Relaxed point defects in TiV3C (Pnma)

Each is one defect in a periodic cell, named by the atoms that it adds and removes. Nearby atoms may have rearranged, and its site needn't be the most stable one. Unless it was free, the lattice is the bulk crystal's, which may come from another functional.

One interstitial C atom (C17Ti16V48), relaxed in r2SCAN with the lattice free:
81
Lattice="7.6781 6.0778 -0.0327 -7.6782 6.0778 0.0328 -0.0438 -6.0778 10.3611" pbc="T T T"
Ti 1.388 3.797 0.235
Ti 1.385 6.845 0.248
Ti 1.394 9.875 0.233
Ti -6.293 6.828 0.28
V -3.421 3.797 0.835
V 4.25 3.797 0.818
V -3.425 6.833 0.844
V 4.253 6.839 0.811
C 2.783 2.274 1.346
C 2.783 5.321 1.346
C 2.784 8.362 1.343
C -4.894 5.31 1.375
V -1.138 0.749 2.249
V -1.129 3.797 2.231
V -1.138 6.845 2.249
V -1.154 9.875 2.258
V 0.8 2.268 2.385
V -6.89 5.304 2.421
V 0.8 5.326 2.385
V 0.788 8.368 2.389
V -3.038 2.271 2.761
V 4.626 2.275 2.756
V -3.038 5.323 2.761
V 4.626 5.319 2.756
V 2.689 0.746 2.922
V 2.688 3.797 2.917
V 2.689 6.848 2.922
V -4.981 3.797 2.956
C -1.056 -0.762 3.824
C -1.024 2.267 3.794
C -1.024 5.327 3.794
C -1.056 8.357 3.824
V 0.44 3.797 4.336
V 0.425 0.747 4.353
V -7.264 3.797 4.394
V 0.425 6.847 4.353
Ti -2.371 3.797 4.844
Ti -2.452 0.764 4.93
Ti 5.209 3.797 4.902
Ti -2.452 6.83 4.93
Ti 2.467 2.262 5.42
Ti 2.467 5.332 5.42
Ti 2.497 -0.819 5.487
Ti -5.181 2.336 5.52
V -0.434 -0.758 5.992
V -0.404 2.276 5.988
V 7.244 2.274 5.959
V -0.404 5.318 5.988
C -3.78 3.797 6.257
C 1.035 0.758 6.529
C 1.055 3.797 6.521
C 1.035 6.836 6.529
C 0.96 -2.281 6.582
V -2.712 -0.749 7.435
V 4.966 2.266 7.402
V -2.772 2.357 7.403
V -2.772 5.237 7.403
V -4.669 0.743 7.629
V 3.009 0.773 7.596
V 3.033 3.797 7.573
V 2.784 -2.281 7.838
V -0.83 0.781 7.943
V -0.806 3.797 7.944
V -0.83 6.813 7.943
V -0.843 -2.281 7.968
V 1.044 -3.86 8.128
V 1.044 -0.701 8.128
V 1.119 2.283 8.098
V 1.119 5.312 8.098
C -2.804 -2.281 9.008
C 4.878 0.747 8.964
C -2.8 0.769 8.997
C -2.804 3.797 9.067
V -4.267 -0.763 9.549
V 3.417 -0.724 9.546
V 3.411 2.279 9.516
V -4.261 2.241 9.579
Ti -1.413 -3.811 10.119
Ti -1.413 -0.751 10.119
Ti 6.276 -0.757 10.079
Ti -1.402 2.273 10.112
